Relaxed crystal structures

Y3Sn (P42/n), relaxed in r2SCAN:
{"group": "P4_2/n", "origin": 2, "cell": {"a": 12.473, "c": 6.298}, "sites": [["Y", "8g", 0.033, 0.5745, 0.2382], ["Y", "8g", 0.1076, 0.2187, 0.0292], ["Y", "8g", 0.1395, 0.6655, 0.7215], ["Sn", "8g", 0.0489, 0.2079, 0.533]]}
